Relaxed structures from a DFT study of these cases:
- Ru in place of one Co atom in the top plane of the Co/Si-terminated CoSi2(110) surface
- Ru in place of one Co atom 1.9 Å below the Co/Si-terminated CoSi2(110) surface
- Ru in place of one Co atom 3.8 Å below the Co/Si-terminated CoSi2(110) surface

They can include metastable forms, forms that only their symmetry keeps from distorting, and reference structures, such as a clean host or a free molecule. Many lattices were held, and may come from another functional. Learned potentials proposed many of the starting structures, and made any amorphous part.

A slab (23 Co, 1 Ru and 48 Si atoms), relaxed in rev-vdW-DF2 with the first 24 atoms held:
72
Lattice="9.2596 0 0 -3.0865 8.73 0 0 0 23" pbc="T T F"
Si 0.772 1.091 5.5
Co 3.086 1.091 5.5
Si 5.401 1.091 5.5
Co 0 3.274 5.5
Si 2.315 3.274 5.5
Si 6.945 3.274 5.5
Si -0.772 5.456 5.5
Si 3.858 5.456 5.5
Co 6.173 5.456 5.5
Si 0.772 7.639 5.5
Co 3.086 7.639 5.5
Si 5.402 7.639 5.5
Co 0 0 7.39
Si 2.315 0 7.39
Si 6.945 0 7.39
Si -0.772 2.183 7.39
Si 3.858 2.183 7.39
Co 6.173 2.183 7.39
Si 0.772 4.365 7.39
Co 3.087 4.365 7.39
Si 5.401 4.365 7.39
Si -2.315 6.548 7.39
Co 0 6.548 7.39
Si 2.315 6.548 7.39
Si 0.766 1.083 9.296
Co 3.085 1.087 9.287
Si 5.402 1.095 9.285
Co -0.003 3.271 9.285
Si 2.314 3.272 9.284
Si 6.941 3.271 9.286
Si -0.768 5.458 9.286
Si 3.859 5.458 9.284
Co 6.176 5.458 9.286
Si 0.771 7.635 9.285
Co 3.088 7.642 9.286
Si 5.407 7.646 9.295
Co 0 -0.001 11.2
Si 2.309 -0.001 11.179
Si 6.951 0 11.178
Si 3.859 2.187 11.166
Co 6.172 2.182 11.181
Si 8.489 2.176 11.176
Si 0.777 4.369 11.162
Co 3.088 4.364 11.176
Si 5.398 4.362 11.165
Co 0 6.548 11.181
Si 2.313 6.542 11.163
Si -2.316 6.553 11.178
Co 3.091 1.094 13.038
Co 0.002 3.281 13.03
Co 6.172 5.451 13.036
Co 3.081 7.634 13.034
Si 0.761 1.08 13.128
Si 5.413 1.105 13.105
Si 2.319 3.279 13.093
Si 6.936 3.256 13.104
Si -0.76 5.472 13.105
Si 3.854 5.451 13.093
Si 0.76 7.623 13.106
Si 5.41 7.652 13.128
Si 2.399 0.015 14.938
Si 3.869 2.189 14.919
Si -0.779 2.281 14.942
Si 0.773 4.37 14.92
Si 5.4 4.355 14.919
Si 2.309 6.542 14.922
Si 6.958 6.461 14.939
Si 3.766 8.708 14.939
Co 6.175 2.182 15.001
Co 3.088 4.364 14.959
Co 0.003 6.546 15
Ru 9.255 0.003 15.172

A slab (23 Co, 1 Ru and 48 Si atoms), relaxed in rev-vdW-DF2 with the first 24 atoms held:
72
Lattice="9.2596 0 0 -3.0865 8.73 0 0 0 23" pbc="T T F"
Si 0.772 1.091 5.5
Co 3.086 1.091 5.5
Si 5.401 1.091 5.5
Co 0 3.274 5.5
Si 2.315 3.274 5.5
Si 6.945 3.274 5.5
Si -0.772 5.456 5.5
Si 3.858 5.456 5.5
Co 6.173 5.456 5.5
Si 0.772 7.639 5.5
Co 3.086 7.639 5.5
Si 5.402 7.639 5.5
Co 0 0 7.39
Si 2.315 0 7.39
Si 6.945 0 7.39
Si -0.772 2.183 7.39
Si 3.858 2.183 7.39
Co 6.173 2.183 7.39
Si 0.772 4.365 7.39
Co 3.087 4.365 7.39
Si 5.401 4.365 7.39
Si -2.315 6.548 7.39
Co 0 6.548 7.39
Si 2.315 6.548 7.39
Si 0.772 1.09 9.288
Co 3.087 1.091 9.288
Si 5.402 1.092 9.287
Co 0.002 3.272 9.275
Si 2.316 3.274 9.287
Si 6.947 3.269 9.292
Si -0.767 5.456 9.292
Si 3.854 5.457 9.292
Co 6.174 5.456 9.282
Si 0.771 7.638 9.287
Co 3.085 7.64 9.275
Si 5.4 7.642 9.292
Si 5.387 4.344 11.141
Si -2.3 6.568 11.141
Co -0.001 0.008 11.185
Si -0.772 2.184 11.168
Si 3.861 2.186 11.183
Co 6.174 2.174 11.185
Si 0.77 4.364 11.169
Co 3.078 4.363 11.185
Co 0.009 6.549 11.184
Si 2.317 6.548 11.169
Si -0.774 8.726 11.183
Si 3.858 8.728 11.169
Co 3.086 1.092 13.03
Co 0.02 3.259 13.021
Co 3.064 7.655 13.022
Si 0.775 1.088 13.121
Si 5.396 1.097 13.122
Si 6.974 3.167 13.136
Si 2.319 3.272 13.121
Si -0.661 5.463 13.135
Si 3.745 5.451 13.136
Si 0.765 7.642 13.122
Si 5.369 7.747 13.136
Ru 6.173 5.456 13.165
Si 5.262 4.173 14.945
Si -2.18 6.743 14.945
Co -0.004 0.078 15.021
Si 2.359 0.067 15.008
Si 3.809 2.118 15.008
Co 6.173 2.108 15.022
Si -0.762 2.261 14.98
Si 0.701 4.329 14.98
Co 3.011 4.343 15.021
Co 0.071 6.572 15.022
Si 2.382 6.586 14.98
Si 3.844 8.655 14.98

A slab (23 Co, 1 Ru and 48 Si atoms), relaxed in rev-vdW-DF2 with the first 24 atoms held:
72
Lattice="9.2596 0 0 -3.0865 8.73 0 0 0 23" pbc="T T F"
Si 0.772 1.091 5.5
Co 3.086 1.091 5.5
Si 5.401 1.091 5.5
Co 0 3.274 5.5
Si 2.315 3.274 5.5
Si 6.945 3.274 5.5
Si -0.772 5.456 5.5
Si 3.858 5.456 5.5
Co 6.173 5.456 5.5
Si 0.772 7.639 5.5
Co 3.086 7.639 5.5
Si 5.402 7.639 5.5
Co 0 0 7.39
Si 2.315 0 7.39
Si 6.945 0 7.39
Si -0.772 2.183 7.39
Si 3.858 2.183 7.39
Co 6.173 2.183 7.39
Si 0.772 4.365 7.39
Co 3.087 4.365 7.39
Si 5.401 4.365 7.39
Si -2.315 6.548 7.39
Co 0 6.548 7.39
Si 2.315 6.548 7.39
Si 0.768 1.073 9.295
Co 3.083 1.094 9.279
Si 5.4 1.107 9.29
Co 0.019 3.261 9.288
Si 2.331 3.284 9.295
Si 6.954 3.267 9.27
Si -0.762 5.45 9.27
Si 3.859 5.463 9.268
Co 6.18 5.452 9.32
Si 0.756 7.635 9.29
Si 5.395 7.636 9.268
Co 3.07 7.65 9.295
Si 6.917 0.014 11.18
Si 8.489 2.145 11.151
Si 3.862 2.178 11.152
Co 6.172 2.214 11.184
Si 0.808 4.376 11.151
Co 3.14 4.38 11.185
Si 5.442 4.4 11.245
Co -0.03 6.538 11.184
Si 6.925 6.498 11.245
Si 2.293 6.57 11.18
Si -0.766 8.728 11.152
Co 6.177 8.674 11.185
Co 3.087 1.091 13.017
Co -0.028 3.294 12.981
Si 0.77 1.121 13.083
Si 5.403 1.091 13.085
Si 2.286 3.266 13.083
Si 6.942 3.311 13.071
Si -0.807 5.446 13.07
Si 3.766 5.411 13.054
Si 0.772 7.638 13.085
Co 3.1 7.63 13.073
Si 5.414 7.741 13.053
Co 0.004 0.041 14.933
Si 2.332 0.029 14.933
Si 3.836 2.157 14.933
Co 6.193 2.26 14.899
Co 3.049 4.348 14.933
Co -0.066 6.503 14.899
Si 6.945 0.13 14.976
Si -0.725 2.236 14.953
Si 0.737 4.303 14.952
Si 2.193 6.504 14.976
Ru 4.673 6.517 14.961
Si 5.339 4.265 15.184
Si -2.241 6.639 15.183

A slab (23 Co, 1 Ru and 48 Si atoms), relaxed in rev-vdW-DF2 with the first 24 atoms held:
72
Lattice="9.2596 0 0 -3.0865 8.73 0 0 0 23" pbc="T T F"
Si 0.772 1.091 5.5
Co 3.086 1.091 5.5
Si 5.401 1.091 5.5
Co 0 3.274 5.5
Si 2.315 3.274 5.5
Si 6.945 3.274 5.5
Si -0.772 5.456 5.5
Si 3.858 5.456 5.5
Co 6.173 5.456 5.5
Si 0.772 7.639 5.5
Co 3.086 7.639 5.5
Si 5.402 7.639 5.5
Co 0 0 7.39
Si 2.315 0 7.39
Si 6.945 0 7.39
Si -0.772 2.183 7.39
Si 3.858 2.183 7.39
Co 6.173 2.183 7.39
Si 0.772 4.365 7.39
Co 3.087 4.365 7.39
Si 5.401 4.365 7.39
Si -2.315 6.548 7.39
Co 0 6.548 7.39
Si 2.315 6.548 7.39
Si 0.798 1.128 9.222
Co 3.109 1.086 9.257
Si 5.413 1.089 9.292
Co -0.012 3.293 9.257
Si 2.314 3.272 9.282
Si 6.9 3.298 9.279
Si -0.777 5.466 9.292
Si 3.856 5.452 9.294
Co 6.166 5.498 9.306
Si 0.81 7.604 9.279
Co 3.129 7.646 9.306
Si 5.444 7.699 9.379
Si 8.338 2.308 11.093
Si -0.601 8.629 11.093
Si 6.939 0.003 11.217
Si 3.813 2.155 11.206
Co 6.093 2.188 11.195
Si 0.762 4.312 11.206
Co 3.072 4.344 11.188
Si 5.387 4.38 11.19
Si -2.309 6.542 11.217
Co 0.032 6.473 11.195
Si 2.334 6.539 11.19
Ru 0.171 0.238 11.477
Co 2.901 1.008 13.012
Co -0.016 3.071 13.012
Si 5.298 1.067 13.106
Si 6.902 3.214 13.144
Si 2.3 3.253 13.106
Si -0.76 5.351 13.106
Si 3.837 5.426 13.119
Co 6.174 5.433 13.079
Si 0.73 7.578 13.144
Co 3.065 7.632 13.078
Si 5.38 7.609 13.303
Si 0.713 1.008 13.658
Si 5.351 4.321 14.945
Si 2.292 6.487 14.946
Si 3.752 2.051 14.98
Co 6.084 2.12 14.973
Si 0.683 4.221 14.98
Co 3.04 4.299 14.965
Co -0.029 6.442 14.973
Si 6.899 6.448 15.036
Si 3.779 8.653 15.037
Si 8.405 2.235 15.128
Si -0.694 8.67 15.128
Co 6.071 8.587 15.326

A slab (23 Co, 1 Ru and 48 Si atoms), relaxed in rev-vdW-DF2 with the first 24 atoms held:
72
Lattice="9.2596 0 0 -3.0865 8.73 0 0 0 23" pbc="T T F"
Si 0.772 1.091 5.5
Co 3.086 1.091 5.5
Si 5.401 1.091 5.5
Co 0 3.274 5.5
Si 2.315 3.274 5.5
Si 6.945 3.274 5.5
Si -0.772 5.456 5.5
Si 3.858 5.456 5.5
Co 6.173 5.456 5.5
Si 0.772 7.639 5.5
Co 3.086 7.639 5.5
Si 5.402 7.639 5.5
Co 0 0 7.39
Si 2.315 0 7.39
Si 6.945 0 7.39
Si -0.772 2.183 7.39
Si 3.858 2.183 7.39
Co 6.173 2.183 7.39
Si 0.772 4.365 7.39
Co 3.087 4.365 7.39
Si 5.401 4.365 7.39
Si -2.315 6.548 7.39
Co 0 6.548 7.39
Si 2.315 6.548 7.39
Si 0.816 1.155 9.217
Si 5.358 7.577 9.221
Co 3.108 1.101 9.281
Si 5.41 1.099 9.296
Co 0.001 3.299 9.282
Si 2.322 3.286 9.3
Si 6.939 3.264 9.296
Si 3.851 5.446 9.3
Co 6.171 5.433 9.282
Si -0.767 5.468 9.296
Si 0.764 7.632 9.295
Co 3.065 7.629 9.284
Ru 0 0.004 11.174
Si 6.852 0.007 11.194
Si 3.85 2.183 11.193
Co 6.146 2.199 11.206
Si 8.445 2.269 11.19
Si 0.773 4.36 11.193
Co 3.086 4.365 11.204
Si 5.398 4.371 11.191
Si -2.277 6.464 11.189
Co 0.025 6.531 11.206
Si 2.322 6.548 11.195
Si -0.679 8.72 11.19
Co 3.095 1.097 13.085
Si 5.409 1.106 13.134
Co 0.001 3.284 13.083
Si 2.323 3.287 13.129
Si 6.934 3.26 13.134
Si 3.849 5.443 13.129
Co 6.17 5.445 13.081
Si -0.765 5.47 13.133
Si 0.757 7.626 13.134
Co 3.074 7.634 13.091
Si 0.781 1.107 13.216
Si 5.39 7.621 13.212
Si 2.323 0.002 14.972
Si 6.938 0.003 14.969
Si -0.772 2.194 14.975
Si 3.862 2.184 14.964
Co 6.175 2.182 15.018
Si 0.769 4.367 14.966
Co 3.086 4.364 15.005
Si 5.403 4.366 14.969
Co -0.007 6.548 15.018
Si 2.303 6.54 14.962
Si 6.938 6.533 14.976
Co 6.172 8.728 15.058
